Relaxed crystal structures

Cs2MgSi4 (F-43m), relaxed in r2SCAN:
{"group": "F-43m", "cell": {"a": 9.504}, "sites": [["Si", "16e", 0.0882, 0.0882, 0.0882], ["Mg", "4c", 0.25, 0.25, 0.25], ["Cs", "4d", 0.75, 0.75, 0.75], ["Cs", "4b", 0.5, 0.5, 0.5]]}

Rb2MgSi4 (F-43m), relaxed in r2SCAN:
{"group": "F-43m", "cell": {"a": 9.385}, "sites": [["Si", "16e", 0.0891, 0.0891, 0.0891], ["Mg", "4c", 0.25, 0.25, 0.25], ["Rb", "4d", 0.75, 0.75, 0.75], ["Rb", "4b", 0.5, 0.5, 0.5]]}

Cs2MgSi4 (I222), relaxed in r2SCAN:
{"group": "I222", "cell": {"a": 7.286, "b": 13.377, "c": 6.031}, "sites": [["Mg", "2a", 0, 0, 0], ["Cs", "4h", 0.5, 0.1624, 0], ["Si", "8k", 0.1279, 0.0684, 0.38]]}
